Relaxed point defects in TaAlNi (F-43m)

Each is one defect in a periodic cell, named by the atoms that it adds and removes. Nearby atoms may have rearranged, and its site needn't be the most stable one. Unless it was free, the lattice is the bulk crystal's, which may come from another functional.

One Al vacancy (Al19Ni20Ta20, net moment 1.8 μB), relaxed in r2SCAN:
59
Lattice="2.8676 -5.7352 -8.6028 -8.6028 -5.7352 -2.8676 -11.4704 -11.4704 -22.9408" pbc="T T T"
Ni -15.789 -21.533 -32.994
Ta -14.337 -20.07 -28.726
Ta -11.474 -17.207 -28.678
Ni -12.908 -18.643 -27.251
Ni -10.028 -15.768 -27.246
Ta -20.068 -17.202 -25.802
Al -17.198 -17.206 -25.813
Ta -14.34 -17.205 -25.805
Al -11.47 -17.206 -25.808
Ta -11.47 -14.34 -25.808
Al -8.604 -14.343 -25.804
Ni -12.913 -15.768 -24.37
Ni -10.037 -12.906 -24.375
Ta -14.388 -14.341 -22.942
Al -11.496 -14.339 -22.938
Ta -8.609 -14.336 -22.939
Ni -10.034 -15.774 -21.503
Ni -12.912 -12.91 -21.51
Ni -7.173 -12.902 -21.504
Al -14.334 -14.333 -20.072
Ta -11.469 -14.339 -20.067
Al -8.603 -14.338 -20.073
Al -11.477 -11.477 -20.068
Al -5.729 -11.477 -20.079
Ta -8.603 -11.446 -20.073
Ni -10.032 -12.902 -18.642
Ni -7.152 -10.063 -18.623
Ta -11.468 -11.469 -17.209
Al -8.61 -11.471 -17.2
Ta -5.741 -11.467 -17.212
Ni -7.169 -12.906 -15.772
Ni -10.033 -10.03 -15.78
Ni -4.302 -10.035 -15.772
Al -8.605 -8.602 -14.364
Al -11.476 -11.464 -14.345
Ta -8.609 -11.474 -14.332
Al -5.735 -11.47 -14.338
Ta -5.735 -8.601 -14.338
Al -2.865 -8.602 -14.312
Ni -7.169 -10.035 -12.904
Ni -4.297 -7.173 -12.896
Ta -8.604 -8.604 -11.476
Al -5.739 -8.598 -11.472
Ta -5.731 -5.736 -11.468
Ta -2.869 -8.6 -11.42
Ni -1.417 -7.143 -10.053
Ni -7.161 -7.175 -10.033
Ta -11.465 -8.601 -8.604
Al -8.577 -8.604 -8.605
Ta -5.685 -8.606 -8.602
Ta -2.868 -5.759 -8.603
Al -5.74 -5.734 -8.61
Al 0.005 -5.734 -8.595
Ni -4.318 -7.143 -7.152
Ni -1.437 -4.304 -7.173
Ta -5.729 -5.738 -5.741
Al -2.862 -5.728 -5.729
Ni -4.305 -4.295 -4.293
Al -2.866 -2.873 -2.872
